Relaxed structures from a DFT study of the intrinsic stacking fault on (111) in a random zinc-blende Ga0.75Al0.25As alloy

They can include metastable forms and reference structures, such as a clean host or a free molecule. Learned potentials proposed many of the starting structures, and made any amorphous part.

The alloy (18 Al, 72 As and 54 Ga atoms), relaxed in r2SCAN:
144
Lattice="12.0311 -6.9461 0 0 13.8923 0 2.0052 1.1577 19.679" pbc="T T T"
Ga 8.023 -2.313 0.397
Ga 12.029 -2.316 0.399
Ga 2.002 1.157 0.399
Al 6.016 1.158 0.398
Ga 10.031 1.156 0.401
Al 4.011 4.632 0.397
Ga 8.027 4.632 0.396
Ga 12.032 4.631 0.403
Ga 2.005 8.109 0.403
Al 6.015 8.109 0.4
Ga 10.029 8.102 0.4
Ga 4.009 11.58 0.399
As 8.02 -2.315 2.854
As 12.031 -2.318 2.855
As 2.003 1.157 2.855
As 6.017 1.157 2.853
As 10.025 1.156 2.856
As 4.01 4.632 2.853
As 8.02 4.631 2.854
As 12.031 4.63 2.856
As 2.007 8.102 2.857
As 6.014 8.105 2.855
As 10.024 8.104 2.855
As 4.01 11.578 2.854
Ga 12.027 -4.632 3.677
Ga 6.014 -1.16 3.679
Ga 10.026 -1.161 3.676
Ga 4.007 2.311 3.679
Al 8.022 2.315 3.681
Ga 12.033 2.314 3.676
Al 2.003 5.786 3.682
Al 6.016 5.791 3.682
Ga 10.028 5.79 3.677
Ga 4.009 9.266 3.68
Ga 8.019 9.264 3.68
Ga 2.005 12.734 3.678
As 12.032 -4.629 6.145
As 6.015 -1.161 6.145
As 10.024 -1.16 6.145
As 4.01 2.315 6.145
As 8.023 2.316 6.144
As 12.031 2.317 6.145
As 2.001 5.789 6.145
As 6.017 5.789 6.145
As 10.028 5.791 6.144
As 4.009 9.262 6.147
As 8.022 9.261 6.146
As 2.009 12.734 6.145
Ga 8.02 -2.318 6.972
Ga 12.026 -2.315 6.975
Ga 2.004 1.157 6.971
Al 6.017 1.154 6.966
Ga 10.028 1.155 6.974
Al 4.008 4.633 6.969
Al 8.023 4.632 6.97
Ga 12.035 4.635 6.968
Ga 2.004 8.106 6.974
Ga 6.016 8.107 6.974
Ga 10.029 8.107 6.972
Ga 4.012 11.575 6.973
As 8.016 -2.316 9.438
As 12.03 -2.314 9.44
As 2.007 1.16 9.438
As 6.014 1.154 9.435
As 10.026 1.158 9.439
As 4.013 4.627 9.435
As 8.024 4.629 9.435
As 12.033 4.635 9.435
As 2.008 8.103 9.44
As 6.017 8.102 9.44
As 10.025 8.106 9.439
As 4.013 11.579 9.439
Ga 12.03 -4.63 10.257
Ga 6.016 -1.156 10.263
Ga 10.019 -1.159 10.256
Ga 4.014 2.314 10.262
Ga 8.016 2.312 10.26
Al 12.036 2.321 10.251
Al 2.011 5.785 10.255
Ga 6.019 5.783 10.26
Al 10.026 5.79 10.253
Ga 4.014 9.265 10.259
Ga 8.019 9.263 10.258
Ga 2.008 12.737 10.258
As 12.03 -4.631 12.714
As 6.016 -1.159 12.716
As 10.024 -1.157 12.713
As 4.012 2.315 12.715
As 8.023 2.315 12.715
As 12.032 2.316 12.708
As 2.004 5.79 12.71
As 6.017 5.787 12.714
As 10.028 5.79 12.71
As 4.01 9.26 12.716
As 8.021 9.259 12.714
As 2.005 12.737 12.713
Al 10.023 -3.472 13.53
Ga 4.011 0.001 13.53
Ga 8.019 0.002 13.531
Al 12.028 0.001 13.53
Ga 2.005 3.472 13.53
Ga 6.018 3.471 13.531
Ga 10.028 3.476 13.533
Al 4.011 6.941 13.532
Ga 8.022 6.943 13.532
Ga 12.03 6.945 13.532
Ga 2.003 10.423 13.53
Ga 6.015 10.417 13.53
As 10.024 -3.475 15.986
As 4.009 0 15.986
As 8.019 -0.001 15.987
As 12.029 -0.001 15.985
As 2.001 3.473 15.986
As 6.014 3.472 15.987
As 10.024 3.47 15.987
As 4.008 6.947 15.987
As 8.019 6.945 15.987
As 12.031 6.947 15.987
As 2.004 10.418 15.987
As 6.014 10.417 15.987
Ga 8.021 -2.316 16.805
Ga 12.027 -2.315 16.807
Al 2.006 1.159 16.803
Ga 6.014 1.157 16.803
Ga 10.025 1.154 16.807
Ga 4.008 4.63 16.804
Ga 8.021 4.63 16.803
Ga 12.027 4.631 16.802
Al 2.001 8.102 16.806
Ga 6.015 8.102 16.806
Ga 10.025 8.101 16.806
Al 4.009 11.578 16.801
As 8.022 -2.312 19.26
As 12.032 -2.316 19.261
As 2.006 1.157 19.26
As 6.016 1.16 19.259
As 10.028 1.159 19.262
As 4.011 4.631 19.26
As 8.023 4.632 19.259
As 12.035 4.63 19.259
As 2.008 8.106 19.261
As 6.017 8.107 19.263
As 10.027 8.106 19.261
As 4.011 11.579 19.258

The alloy (18 Al, 72 As and 54 Ga atoms), relaxed in r2SCAN:
144
Lattice="12.0311 -6.9461 0 0 13.8923 0 -2.0052 1.1577 19.679" pbc="T T T"
Ga 10.026 -5.79 0.401
Ga 4.007 -2.313 0.399
Ga 8.021 -2.313 0.397
Ga 2 1.157 0.399
Al 6.013 1.158 0.398
Ga 10.028 1.156 0.401
Ga -0.004 4.63 0.399
Al 4.008 4.632 0.397
Ga 8.025 4.632 0.395
Ga 2.002 8.109 0.403
Al 6.012 8.109 0.399
Ga -0.001 11.578 0.404
As 4.012 -2.314 2.855
As 8.02 -2.315 2.854
As 2.005 1.156 2.854
As 6.019 1.157 2.854
As 10.025 1.157 2.855
As 0.001 4.63 2.854
As 4.013 4.632 2.853
As 8.021 4.63 2.854
As 2.008 8.102 2.857
As 6.015 8.105 2.854
As 10.024 8.102 2.855
As 0 11.576 2.857
Ga 8.02 -4.628 3.68
Ga 6.015 -1.158 3.68
Ga 10.025 -1.159 3.676
Ga -0.004 2.313 3.675
Ga 4.011 2.311 3.679
Al 8.022 2.316 3.681
Al 2.007 5.786 3.681
Al 6.019 5.791 3.681
Ga 10.027 5.788 3.677
Ga 0.002 9.26 3.676
Ga 4.011 9.266 3.68
Ga 2.006 12.732 3.677
As 8.022 -4.629 6.147
As 6.013 -1.159 6.147
As 10.023 -1.157 6.144
As -0.001 2.315 6.142
As 4.01 2.315 6.145
As 8.021 2.318 6.146
As 2.006 5.789 6.144
As 6.021 5.791 6.144
As 10.029 5.788 6.146
As -0.001 9.26 6.145
As 4.012 9.261 6.147
As 2.006 12.73 6.144
Ga 10.026 -5.789 6.971
Ga 8.017 -2.314 6.972
Al 2.005 1.153 6.964
Ga 6.016 1.157 6.973
Ga 10.025 1.159 6.974
Al -0.001 4.631 6.967
Al 4.014 4.633 6.968
Ga 8.026 4.634 6.976
Ga 2.005 8.107 6.974
Ga 6.019 8.108 6.974
Ga 0.002 11.574 6.972
Ga 4.009 11.574 6.973
As 10.027 -5.786 9.438
As 8.019 -2.313 9.438
As 2.003 1.154 9.434
As 6.014 1.159 9.439
As 10.029 1.156 9.44
As 0.001 4.627 9.433
As 4.012 4.628 9.434
As 8.022 4.636 9.44
As 2.006 8.102 9.44
As 6.014 8.107 9.44
As 0.002 11.578 9.439
As 4.005 11.576 9.439
Ga 8.02 -4.629 10.257
Ga 2.004 -1.156 10.262
Ga 6.008 -1.159 10.255
Al 10.03 -1.161 10.255
Ga 0.003 2.314 10.261
Ga 4.004 2.312 10.261
Al 8.025 2.32 10.251
Ga 2.008 5.782 10.259
Al 6.014 5.79 10.253
Ga 10.029 5.791 10.259
Ga 0.002 9.265 10.259
Ga 4.008 9.263 10.259
As 8.019 -4.63 12.714
As 2.005 -1.158 12.716
As 6.013 -1.157 12.713
As 10.023 -1.156 12.71
As 0.001 2.315 12.715
As 4.012 2.315 12.715
As 8.021 2.315 12.708
As 2.006 5.787 12.714
As 6.016 5.79 12.71
As 10.026 5.791 12.714
As -0.002 9.26 12.715
As 4.01 9.259 12.714
Al 6.012 -3.472 13.53
Ga 10.026 -3.474 13.53
Ga 0.001 0.001 13.53
Ga 4.008 0.001 13.531
Al 8.017 0.001 13.531
Ga 2.008 3.472 13.531
Ga 6.018 3.476 13.533
Ga 10.024 3.477 13.53
Al 0 6.941 13.532
Ga 4.011 6.943 13.532
Ga 8.019 6.945 13.532
Ga 2.004 10.417 13.53
As 6.017 -3.475 15.986
As 10.025 -3.474 15.986
As 0.002 -0.001 15.986
As 4.012 -0.001 15.987
As 8.021 -0.002 15.986
As 2.008 3.472 15.987
As 6.016 3.47 15.987
As 10.028 3.472 15.987
As 0.001 6.947 15.986
As 4.012 6.945 15.987
As 8.024 6.947 15.987
As 2.007 10.417 15.987
Al 10.029 -5.787 16.803
Ga 4.013 -2.316 16.805
Ga 8.019 -2.315 16.807
Ga 2.006 1.157 16.802
Ga 6.017 1.154 16.807
Al 10.024 1.156 16.806
Ga 0 4.63 16.804
Ga 4.013 4.63 16.803
Ga 8.019 4.631 16.802
Ga 2.008 8.102 16.806
Ga 6.017 8.101 16.806
Al 0.001 11.578 16.801
As 4.009 -2.312 19.26
As 8.018 -2.316 19.261
As 2.002 1.16 19.259
As 6.014 1.16 19.262
As 10.025 1.16 19.261
As -0.003 4.631 19.259
As 4.009 4.632 19.259
As 8.022 4.63 19.259
As 2.003 8.107 19.263
As 6.013 8.106 19.261
As 10.024 8.103 19.26
As -0.003 11.579 19.259

The alloy (18 Al, 72 As and 54 Ga atoms), relaxed in r2SCAN:
144
Lattice="12.0311 -6.9461 0 0 13.8923 0 0 -2.3154 19.6791" pbc="T T T"
Ga 10.028 -5.792 0.401
Ga 4.008 -2.315 0.398
Ga 8.022 -2.316 0.397
Ga 12.028 -2.319 0.399
Ga 2.001 1.155 0.399
Al 6.014 1.156 0.398
Ga 10.029 1.153 0.4
Al 4.009 4.629 0.398
Ga 8.026 4.63 0.395
Ga 2.003 8.107 0.403
Al 6.014 8.107 0.4
Ga 0 11.575 0.404
As 10.024 -5.788 2.856
As 4.011 -2.314 2.853
As 8.021 -2.315 2.854
As 2.003 1.159 2.854
As 6.018 1.16 2.852
As 10.025 1.158 2.855
As 0 4.63 2.854
As 4.012 4.634 2.854
As 8.021 4.632 2.854
As 2.007 8.102 2.857
As 6.015 8.104 2.855
As -0.001 11.577 2.857
Ga 8.02 -4.628 3.68
Ga 12.026 -4.63 3.677
Ga 2.004 -1.158 3.676
Ga 6.016 -1.158 3.677
Ga 10.027 -1.16 3.676
Ga 4.009 2.315 3.679
Al 8.024 2.318 3.681
Al 2.005 5.785 3.681
Al 6.017 5.79 3.682
Ga 10.026 5.789 3.678
Ga 0.002 9.26 3.676
Ga 4.01 9.264 3.679
As 8.018 -4.632 6.147
As 12.027 -4.629 6.144
As 2.005 -1.159 6.143
As 6.015 -1.157 6.144
As 10.025 -1.156 6.144
As 4.011 2.316 6.145
As 8.026 2.321 6.144
As 2.004 5.787 6.147
As 6.018 5.786 6.147
As 10.027 5.79 6.146
As 0.004 9.261 6.145
As 4.01 9.258 6.145
Ga 10.022 -5.788 6.972
Al 4.011 -2.32 6.965
Ga 8.02 -2.317 6.971
Ga 12.029 -2.313 6.974
Al 2.003 1.158 6.965
Al 6.021 1.16 6.966
Ga 10.031 1.161 6.971
Ga 4.011 4.633 6.977
Ga 8.025 4.636 6.979
Ga 2.006 8.101 6.975
Ga 6.014 8.1 6.974
Ga 0 11.576 6.971
As 10.025 -5.787 9.438
As 4.009 -2.319 9.434
As 8.02 -2.314 9.438
As 2.007 1.154 9.432
As 6.017 1.155 9.433
As 10.028 1.161 9.437
As 0.002 4.629 9.44
As 4.011 4.627 9.442
As 8.02 4.633 9.443
As 2.008 8.105 9.44
As 6.011 8.103 9.44
As 0.002 11.579 9.438
Ga 8.014 -4.632 10.255
Ga 2.009 -1.159 10.261
Ga 6.01 -1.161 10.26
Al 10.029 -1.153 10.251
Al 0.005 2.311 10.255
Ga 4.013 2.308 10.26
Al 8.019 2.315 10.253
Ga 2.008 5.791 10.259
Ga 6.013 5.789 10.259
Ga 10.026 5.79 10.258
Ga 0.002 9.264 10.258
Ga 4.01 9.263 10.263
As 8.019 -4.631 12.712
As 12.029 -4.63 12.71
As 2.006 -1.158 12.714
As 6.018 -1.158 12.715
As 10.026 -1.158 12.708
As 4.011 2.313 12.714
As 8.021 2.316 12.709
As 2.004 5.786 12.715
As 6.015 5.786 12.714
As 10.025 5.788 12.715
As 0 9.263 12.714
As 4.01 9.26 12.716
Ga 6.014 -3.471 13.53
Al 10.023 -3.473 13.531
Ga 0.001 -0.001 13.531
Ga 4.013 -0.002 13.531
Ga 8.023 0.003 13.533
Ga 12.029 0.004 13.529
Al 2.006 3.468 13.532
Ga 6.016 3.47 13.532
Ga 10.024 3.471 13.532
Ga 4.01 6.944 13.531
Al 8.018 6.947 13.53
Ga 2.006 10.42 13.529
As 12.029 -6.943 15.986
As 6.016 -3.471 15.986
As 10.025 -3.472 15.986
As 4.011 0.002 15.987
As 8.02 0 15.987
As 2.005 3.477 15.987
As 6.016 3.475 15.987
As 10.027 3.477 15.987
As 0 6.948 15.987
As 4.01 6.947 15.987
As 8.021 6.947 15.986
As 2.005 10.422 15.986
Ga 10.023 -5.786 16.807
Ga 4.01 -2.314 16.802
Ga 8.021 -2.317 16.807
Al 12.028 -2.315 16.806
Ga 2.004 1.159 16.804
Ga 6.017 1.16 16.803
Ga 10.023 1.16 16.802
Ga 4.011 4.631 16.806
Ga 8.021 4.63 16.806
Al 2.005 8.107 16.801
Ga 6.017 8.106 16.805
Al 0.002 11.581 16.803
As 10.025 -5.792 19.261
As 4.009 -2.316 19.258
As 8.021 -2.316 19.262
As 2.004 1.155 19.26
As 6.016 1.156 19.26
As 10.029 1.154 19.26
As 0.001 4.63 19.261
As 4.01 4.631 19.263
As 8.02 4.63 19.261
As 2.004 8.103 19.258
As 6.015 8.104 19.26
As 0 11.574 19.26

The alloy (18 Al, 72 As and 54 Ga atoms), relaxed in r2SCAN:
144
Lattice="12.0311 -6.9461 0 0 13.8923 0 -2.0052 1.1577 19.679" pbc="T T T"
Ga 10.028 -5.791 0.403
Ga 4.009 -2.314 0.402
Ga 8.024 -2.315 0.399
Ga 2.002 1.156 0.403
Al 6.017 1.156 0.402
Ga 10.032 1.154 0.402
Ga -0.002 4.629 0.402
Al 4.011 4.631 0.4
Ga 8.028 4.631 0.399
Ga 2.004 8.108 0.404
Al 6.015 8.108 0.4
Ga 0.001 11.576 0.407
As 4.009 -2.311 2.859
As 8.019 -2.314 2.855
As 2.002 1.158 2.859
As 6.016 1.159 2.857
As 10.024 1.157 2.857
As 0 4.63 2.858
As 4.01 4.634 2.857
As 8.019 4.632 2.858
As 2.006 8.105 2.859
As 6.013 8.107 2.856
As 10.022 8.104 2.858
As -0.002 11.577 2.86
Ga 8.019 -4.627 3.676
Ga 6.016 -1.158 3.677
Ga 10.026 -1.16 3.672
Ga -0.006 2.314 3.675
Ga 4.008 2.314 3.676
Al 8.023 2.316 3.678
Al 2.004 5.789 3.677
Al 6.016 5.794 3.678
Ga 10.025 5.79 3.675
Ga 0 9.261 3.673
Ga 4.009 9.268 3.676
Ga 2.002 12.734 3.676
As 8.021 -4.631 6.131
As 2.006 -1.158 6.132
As 6.015 -1.158 6.132
As 10.03 -1.16 6.129
As 0.002 2.314 6.131
As 4.01 2.316 6.134
As 8.022 2.317 6.131
As 2.005 5.788 6.131
As 6.018 5.788 6.131
As 10.026 5.787 6.131
As 0.001 9.261 6.13
As 4.011 9.266 6.131
Ga 6.018 -3.474 6.955
Ga 10.026 -3.477 6.952
Al 4.01 0.001 6.955
Ga 8.024 -0.004 6.952
Al 2.005 3.474 6.957
Al 6.016 3.473 6.959
Ga 10.031 3.472 6.957
Ga 0.002 6.948 6.956
Ga 8.023 6.949 6.956
Ga 4.01 6.952 6.955
Ga 2.003 10.419 6.954
Ga -0.003 13.89 6.953
As 10.029 -3.476 9.42
As 0.004 -0.001 9.422
As 4.008 0 9.422
As 8.021 -0.003 9.419
As 2.004 3.473 9.423
As 6.01 3.473 9.422
As 10.026 3.472 9.423
As -0.001 6.948 9.422
As 4.011 6.95 9.421
As 8.022 6.944 9.422
As 2.006 10.423 9.421
As 6.017 10.416 9.422
Ga 8.027 -4.634 10.247
Ga 6.012 -1.159 10.247
Al 10.025 -1.162 10.243
Al 8.015 2.315 10.243
Ga 2.008 5.791 10.247
Al 6.013 5.788 10.245
Ga 10.032 5.79 10.247
Ga 0.005 9.267 10.248
Ga 4.007 9.263 10.247
Ga 2.006 -1.157 10.253
Ga 0.001 2.312 10.251
Ga 4.005 2.313 10.259
As 2.004 -1.158 12.718
As 6.012 -1.157 12.713
As 10.024 -1.16 12.709
As 0.001 2.314 12.717
As 4.011 2.316 12.722
As 8.02 2.316 12.71
As 2.007 5.788 12.714
As 6.014 5.79 12.712
As 10.026 5.791 12.714
As -0.002 9.262 12.716
As 4.007 9.259 12.714
As 8.021 9.259 12.715
Ga 10.026 -3.476 13.536
Ga 0 0 13.536
Ga 4.007 0.001 13.536
Al 8.018 0 13.529
Ga 2.006 3.473 13.536
Ga 6.018 3.477 13.54
Ga 10.023 3.478 13.533
Al 0 6.941 13.529
Ga 4.01 6.944 13.537
Ga 8.019 6.943 13.536
Ga 2.003 10.418 13.535
Al 6.012 10.419 13.527
As 10.024 -3.472 15.991
As 0 0.001 15.991
As 4.01 0 15.991
As 8.02 -0.001 15.985
As 2.005 3.474 15.992
As 6.015 3.471 15.992
As 10.026 3.473 15.99
As -0.001 6.947 15.985
As 4.01 6.947 15.992
As 8.022 6.948 15.991
As 2.005 10.419 15.991
As 6.015 10.418 15.985
Al 10.027 -5.786 16.807
Ga 4.013 -2.316 16.807
Ga 8.017 -2.314 16.808
Ga 2.005 1.158 16.807
Ga 6.017 1.154 16.809
Al 10.023 1.156 16.807
Ga -0.002 4.632 16.808
Ga 4.012 4.632 16.807
Ga 8.018 4.631 16.806
Ga 2.005 8.102 16.808
Ga 6.016 8.103 16.808
Al 0 11.579 16.805
As 4.012 -2.313 19.262
As 8.022 -2.319 19.262
As 2.006 1.159 19.264
As 6.018 1.157 19.264
As 10.029 1.157 19.261
As 0.001 4.629 19.264
As 4.012 4.63 19.264
As 8.025 4.628 19.263
As 2.006 8.105 19.265
As 6.017 8.104 19.263
As 10.027 8.101 19.264
As 0.001 11.578 19.262

The alloy (18 Al, 72 As and 54 Ga atoms), relaxed in r2SCAN:
144
Lattice="12.0311 -6.9461 0 0 13.8923 0 0 -2.3154 19.679" pbc="T T T"
Ga 10.027 -5.789 0.402
Ga 4.008 -2.312 0.403
Ga 8.023 -2.313 0.399
Ga 12.028 -2.315 0.402
Ga 2.001 1.158 0.403
Al 6.015 1.159 0.402
Ga 10.03 1.156 0.402
Al 4.009 4.633 0.401
Ga 8.026 4.633 0.399
Ga 2.003 8.11 0.405
Al 6.014 8.111 0.401
Ga 0 11.578 0.406
As 10.024 -5.791 2.857
As 4.011 -2.314 2.859
As 8.021 -2.317 2.855
As 2.003 1.155 2.858
As 6.018 1.156 2.858
As 10.026 1.155 2.857
As 0.001 4.627 2.858
As 4.012 4.631 2.857
As 8.02 4.629 2.858
As 2.008 8.102 2.859
As 6.015 8.104 2.856
As 0 11.574 2.859
Ga 8.02 -4.63 3.676
Ga 12.027 -4.634 3.675
Ga 2.003 -1.16 3.676
Ga 6.017 -1.161 3.677
Ga 10.027 -1.162 3.672
Ga 4.009 2.311 3.676
Al 8.024 2.313 3.678
Al 2.006 5.787 3.677
Al 6.017 5.792 3.678
Ga 10.026 5.787 3.674
Ga 0.002 9.259 3.673
Ga 4.01 9.265 3.677
As 8.02 -4.631 6.131
As 2.006 -1.158 6.131
As 6.015 -1.158 6.132
As 10.029 -1.158 6.128
As 0.002 2.316 6.13
As 4.01 2.317 6.133
As 8.021 2.318 6.132
As 2.005 5.79 6.131
As 6.017 5.789 6.132
As 10.023 5.788 6.13
As 0.001 9.262 6.13
As 4.011 9.266 6.132
Ga 12.027 -6.95 6.951
Ga 6.018 -3.473 6.954
Ga 10.024 -3.475 6.951
Al 4.01 0.001 6.955
Ga 8.023 -0.003 6.952
Al 2.007 3.476 6.958
Al 6.015 3.475 6.959
Ga 10.03 3.473 6.956
Ga 0.002 6.95 6.956
Ga 8.021 6.948 6.957
Ga 4.011 6.951 6.957
Ga 2.003 10.419 6.955
As 6.015 -3.473 9.422
As 10.027 -3.476 9.418
As 0.002 -0.002 9.419
As 4.009 0.001 9.422
As 8.018 0 9.419
As 2.006 3.474 9.422
As 6.013 3.475 9.422
As 10.026 3.47 9.422
As -0.001 6.947 9.422
As 8.022 6.943 9.423
As 4.012 6.951 9.423
As 2.008 10.42 9.423
Ga 8.018 -4.632 10.245
Al 10.022 -1.158 10.241
Al 0.001 2.312 10.245
Al 8.016 2.315 10.244
Ga 2.009 5.794 10.249
Ga 10.032 5.785 10.247
Ga 0.005 9.264 10.248
Ga 2.006 -1.16 10.251
Ga 6.013 -1.158 10.251
Ga 4.012 2.316 10.256
Ga 6.012 5.79 10.25
Ga 4.012 9.264 10.251
As 8.017 -4.631 12.712
As 12.028 -4.634 12.71
As 2.007 -1.159 12.716
As 6.018 -1.158 12.717
As 10.025 -1.157 12.709
As 4.012 2.313 12.719
As 8.02 2.315 12.712
As 2.003 5.789 12.716
As 6.012 5.785 12.715
As 10.026 5.785 12.714
As 0.001 9.264 12.715
As 4.01 9.262 12.716
Ga 6.013 -3.472 13.535
Al 10.022 -3.474 13.529
Ga 0 -0.004 13.536
Ga 4.013 -0.003 13.536
Ga 8.023 0.002 13.539
Ga 12.028 0.004 13.533
Al 2.004 3.468 13.53
Ga 6.017 3.469 13.538
Ga 10.024 3.469 13.536
Ga 4.009 6.945 13.535
Al 8.018 6.945 13.527
Ga 2.006 10.419 13.535
As 12.029 -6.946 15.991
As 6.016 -3.473 15.99
As 10.025 -3.475 15.985
As 4.011 0 15.992
As 8.02 -0.003 15.992
As 2.004 3.474 15.986
As 6.016 3.472 15.992
As 10.027 3.474 15.991
As 0 6.945 15.99
As 4.01 6.945 15.99
As 8.021 6.944 15.985
As 2.006 10.42 15.99
Ga 10.022 -5.788 16.808
Ga 4.011 -2.315 16.807
Ga 8.022 -2.319 16.81
Al 12.028 -2.318 16.807
Ga 2.004 1.158 16.807
Ga 6.017 1.158 16.808
Ga 10.023 1.158 16.806
Ga 4.01 4.629 16.808
Ga 8.021 4.63 16.808
Al 2.005 8.105 16.804
Ga 6.018 8.104 16.807
Al 0.002 11.579 16.807
As 10.026 -5.789 19.262
As 4.009 -2.312 19.264
As 8.021 -2.313 19.265
As 2.005 1.159 19.263
As 6.015 1.16 19.264
As 10.029 1.158 19.263
As 0.002 4.633 19.262
As 4.01 4.635 19.265
As 8.02 4.634 19.264
As 2.004 8.108 19.261
As 6.015 8.109 19.262
As 0 11.577 19.263

The alloy (18 Al, 72 As and 54 Ga atoms), relaxed in r2SCAN:
144
Lattice="12.0311 -6.9461 0 0 13.8923 0 2.0052 1.1577 19.6792" pbc="T T T"
Ga 8.022 -2.315 0.399
Ga 12.027 -2.317 0.402
Ga 2 1.155 0.403
Al 6.014 1.156 0.402
Ga 10.029 1.154 0.402
Al 4.008 4.631 0.4
Ga 8.025 4.631 0.399
Ga 12.03 4.63 0.406
Ga 2.002 8.108 0.404
Al 6.013 8.108 0.4
Ga 10.026 8.101 0.402
Ga 4.007 11.578 0.402
As 8.023 -2.314 2.856
As 12.034 -2.316 2.858
As 2.005 1.158 2.859
As 6.02 1.159 2.858
As 10.028 1.158 2.857
As 4.014 4.634 2.856
As 8.022 4.632 2.858
As 12.032 4.632 2.859
As 2.01 8.105 2.858
As 6.017 8.107 2.856
As 10.026 8.104 2.857
As 4.013 11.581 2.859
Ga 12.027 -4.632 3.674
Ga 6.019 -1.158 3.678
Ga 10.028 -1.159 3.672
Ga 4.011 2.313 3.676
Al 8.026 2.316 3.678
Ga 12.034 2.315 3.673
Al 2.008 5.789 3.677
Al 6.019 5.794 3.677
Ga 10.028 5.79 3.675
Ga 4.012 9.268 3.676
Ga 8.021 9.265 3.676
Ga 2.005 12.734 3.676
As 12.031 -4.63 6.13
As 6.015 -1.158 6.133
As 10.027 -1.16 6.129
As 4.01 2.316 6.134
As 8.02 2.316 6.132
As 12.032 2.315 6.129
As 2.005 5.788 6.131
As 6.016 5.787 6.131
As 10.024 5.788 6.131
As 4.01 9.264 6.131
As 8.021 9.262 6.131
As 2.006 12.735 6.131
Ga 10.024 -3.475 6.954
Al 4.01 0.001 6.955
Ga 8.024 -0.003 6.954
Ga 12.029 0 6.954
Al 2.005 3.472 6.957
Al 6.016 3.473 6.96
Ga 10.026 3.471 6.954
Ga 8.018 6.949 6.955
Ga 12.028 6.945 6.952
Ga 4.012 6.951 6.957
Ga 2.005 10.42 6.954
Ga 6.017 10.419 6.954
As 10.027 -3.477 9.421
As 4.014 0.001 9.423
As 8.019 -0.001 9.422
As 12.031 -0.002 9.42
As 2.008 3.469 9.422
As 6.012 3.473 9.425
As 10.023 3.473 9.42
As 4.009 6.949 9.423
As 8.021 6.948 9.421
As 12.031 6.943 9.42
As 2.004 10.42 9.421
As 6.018 10.423 9.422
Ga 12.036 -4.636 10.249
Ga 10.022 -1.16 10.244
Al 12.027 2.315 10.243
Al 2.004 5.784 10.245
Ga 6.017 5.791 10.248
Al 10.024 5.788 10.243
Ga 4.015 9.268 10.247
Ga 8.018 9.262 10.248
Ga 2.01 12.737 10.249
Ga 6.016 -1.157 10.253
Ga 4.011 2.312 10.259
Ga 8.018 2.314 10.25
As 12.031 -4.634 12.715
As 6.016 -1.158 12.718
As 10.023 -1.157 12.711
As 4.013 2.315 12.721
As 8.023 2.316 12.717
As 12.031 2.317 12.71
As 2.003 5.787 12.71
As 6.018 5.788 12.714
As 10.025 5.788 12.711
As 4.009 9.263 12.715
As 8.018 9.258 12.714
As 2.005 12.737 12.716
Al 10.023 -3.473 13.527
Ga 4.012 0 13.536
Ga 8.019 0.002 13.535
Al 12.028 0 13.529
Ga 2.005 3.471 13.536
Ga 6.02 3.473 13.536
Ga 10.028 3.476 13.539
Al 4.011 6.942 13.529
Ga 8.021 6.943 13.537
Ga 12.029 6.942 13.537
Ga 2.003 10.424 13.533
Ga 6.015 10.418 13.535
As 10.026 -3.474 15.985
As 4.011 0.001 15.991
As 8.022 0.001 15.99
As 12.031 -0.001 15.985
As 2.003 3.474 15.991
As 6.017 3.474 15.992
As 10.025 3.471 15.993
As 4.01 6.948 15.985
As 8.021 6.946 15.992
As 12.032 6.947 15.991
As 2.006 10.419 15.99
As 6.016 10.419 15.991
Ga 8.023 -2.315 16.807
Ga 12.027 -2.314 16.808
Al 2.007 1.16 16.807
Ga 6.016 1.158 16.807
Ga 10.028 1.154 16.81
Ga 4.009 4.632 16.807
Ga 8.023 4.632 16.808
Ga 12.028 4.631 16.806
Al 2.003 8.102 16.807
Ga 6.015 8.102 16.808
Ga 10.026 8.103 16.808
Al 4.011 11.578 16.805
As 8.019 -2.313 19.262
As 12.029 -2.318 19.263
As 2.003 1.155 19.263
As 6.013 1.159 19.264
As 10.025 1.157 19.265
As 4.008 4.629 19.263
As 8.019 4.63 19.265
As 12.032 4.628 19.263
As 2.005 8.103 19.261
As 6.013 8.105 19.265
As 10.023 8.104 19.263
As 4.008 11.578 19.262
